Relaxed surfaces of LiNbIr6 (Fm-3m)

Miller indices refer to the conventional cell with roughly a = 7.7 Å. A slab's termination, or an adsorbate's site, needn't be the most stable one. Unless it was free, the lattice is the bulk crystal's, which may come from another functional.

A (111) slab (18 Ir, 3 Li and 3 Nb atoms), relaxed in r2SCAN with the first 8 atoms held:
24
Lattice="5.4483 0 0 -2.7242 4.7184 0 0 0 25.9014" pbc="T T F"
Ir 0 1.573 11.839
Nb 2.724 1.573 11.839
Ir -1.362 3.932 11.839
Ir 1.362 3.932 11.839
Ir 1.362 0.786 14.063
Ir 4.086 0.786 14.063
Li 0 3.146 14.063
Ir 2.724 3.146 14.063
Nb 0 3.146 7.438
Ir 1.326 0.766 7.479
Ir 4.122 0.766 7.479
Ir 2.724 3.187 7.479
Ir -1.348 2.367 9.611
Ir 1.348 2.367 9.611
Ir 0 4.702 9.611
Li 0 0 9.687
Nb 0 0 16.245
Ir 2.724 0.014 16.288
Ir 1.375 2.352 16.288
Ir 4.074 2.352 16.288
Ir 0 1.57 18.416
Ir -1.364 3.933 18.416
Ir 1.364 3.933 18.416
Li 2.724 1.573 18.567

A (331) slab (36 Ir, 6 Li and 6 Nb atoms), relaxed in r2SCAN with the first 16 atoms held:
48
Lattice="5.4483 0 0 2.7242 11.8744 0 0 0 24.5022" pbc="T T F"
Ir 1.362 2.812 10.925
Ir 4.086 2.812 10.925
Ir 2.724 8.75 10.925
Li 5.448 8.75 10.925
Ir 2.724 5 11.809
Nb 5.448 5 11.809
Ir 4.086 10.937 11.809
Ir 6.81 10.937 11.809
Ir 2.724 1.25 12.693
Li 5.448 1.25 12.693
Ir 4.086 7.187 12.693
Ir 6.81 7.187 12.693
Ir 1.362 3.437 13.577
Ir 4.086 3.437 13.577
Nb 2.724 9.374 13.577
Ir 5.448 9.374 13.577
Li 2.724 11.763 7.395
Ir 2.724 0.093 7.559
Ir 1.409 5.968 7.554
Ir 4.039 5.968 7.554
Ir 1.334 2.136 8.35
Ir 4.114 2.136 8.35
Ir 5.448 8.102 8.331
Nb 2.724 8.09 8.359
Ir 5.448 4.318 9.076
Ir 4.115 10.253 9.102
Ir 6.781 10.253 9.102
Li 2.724 4.335 9.211
Nb 2.724 0.616 10.067
Ir 5.448 0.595 10.05
Ir 4.091 6.571 10.078
Ir 6.806 6.571 10.078
Li 2.724 5.655 14.345
Ir 4.098 11.554 14.434
Ir 6.799 11.554 14.434
Ir 5.448 5.669 14.468
Nb 2.724 1.859 15.334
Ir 4.091 7.844 15.418
Ir 6.806 7.844 15.418
Ir 5.448 1.966 15.6
Ir 1.398 4.14 16.137
Ir 4.051 4.14 16.137
Ir 2.724 10.004 16.131
Li 5.448 9.878 16.283
Ir 2.724 6.216 16.902
Ir 1.408 0.239 16.953
Ir 4.04 0.239 16.953
Nb 5.448 6.247 17.002

A (110) slab (24 Ir, 4 Li and 4 Nb atoms), relaxed in r2SCAN:
32
Lattice="5.4483 0 0 0 7.7051 0 0 0 25.6767" pbc="T T F"
Ir 1.338 1.953 7.573
Ir 4.11 1.953 7.573
Li 0 7.615 8.723
Nb 0 3.829 8.841
Ir 2.724 0.043 8.862
Ir 2.724 3.844 8.854
Ir 1.372 5.786 10.013
Ir 4.077 5.786 10.013
Ir 1.352 1.932 10.159
Ir 4.096 1.932 10.159
Ir 0 3.885 11.466
Li 2.724 3.862 11.51
Ir 0 7.698 11.495
Nb 2.724 7.675 11.494
Ir 1.37 5.777 12.825
Ir 4.079 5.777 12.825
Ir 1.354 1.924 12.852
Ir 4.094 1.924 12.852
Li 0 0.009 14.166
Ir 2.724 0.032 14.211
Nb 0 3.822 14.183
Ir 2.724 3.845 14.182
Ir 1.372 5.785 15.518
Ir 4.076 5.785 15.518
Ir 1.352 1.933 15.663
Ir 4.096 1.933 15.663
Ir 0 3.896 16.815
Ir 0 7.696 16.823
Nb 2.724 7.682 16.836
Li 2.724 3.762 16.953
Ir 1.386 5.806 18.103
Ir 4.063 5.806 18.103

A (211) slab (42 Ir, 7 Li and 7 Nb atoms), relaxed in r2SCAN with the first 24 atoms held:
56
Lattice="5.4483 0 0 0 13.3456 0 0 0 25.0032" pbc="T T F"
Li 0 4.449 10.536
Ir 2.724 4.449 10.536
Nb 0 11.121 10.536
Ir 2.724 11.121 10.536
Ir 1.362 2.224 11.322
Ir 4.086 2.224 11.322
Ir 1.362 8.897 11.322
Ir 4.086 8.897 11.322
Ir 0 0 12.108
Li 2.724 0 12.108
Ir 0 6.673 12.108
Nb 2.724 6.673 12.108
Ir 1.362 4.449 12.895
Ir 4.086 4.449 12.895
Ir 1.362 11.121 12.895
Ir 4.086 11.121 12.895
Nb 0 2.224 13.681
Ir 2.724 2.224 13.681
Li 0 8.897 13.681
Ir 2.724 8.897 13.681
Ir 1.362 0 14.468
Ir 4.086 0 14.468
Ir 1.362 6.673 14.468
Ir 4.086 6.673 14.468
Li 0 0.08 7.427
Ir 2.724 6.451 7.523
Nb 0 6.711 7.509
Ir 2.724 13.234 7.564
Ir 1.289 4.449 8.258
Ir 4.159 4.449 8.258
Ir 1.372 11.096 8.276
Ir 4.076 11.096 8.276
Ir 0 8.962 8.835
Nb 2.724 2.2 8.924
Li 2.724 8.854 8.908
Ir 0 2.309 9.019
Ir 1.331 0.025 9.738
Ir 4.117 0.025 9.738
Ir 1.339 6.726 9.733
Ir 4.11 6.726 9.733
Li 2.724 4.456 15.131
Ir 0 4.46 15.214
Nb 2.724 11.113 15.225
Ir 0 11.157 15.252
Ir 1.396 2.263 16.037
Ir 4.052 2.263 16.037
Ir 1.362 8.87 16.114
Ir 4.087 8.87 16.114
Nb 0 6.625 16.744
Ir 2.724 6.589 16.723
Ir 2.724 13.327 16.726
Li 0 0.127 16.879
Ir 1.391 4.445 17.444
Ir 4.057 4.445 17.444
Ir 1.335 11.149 17.455
Ir 4.114 11.149 17.455
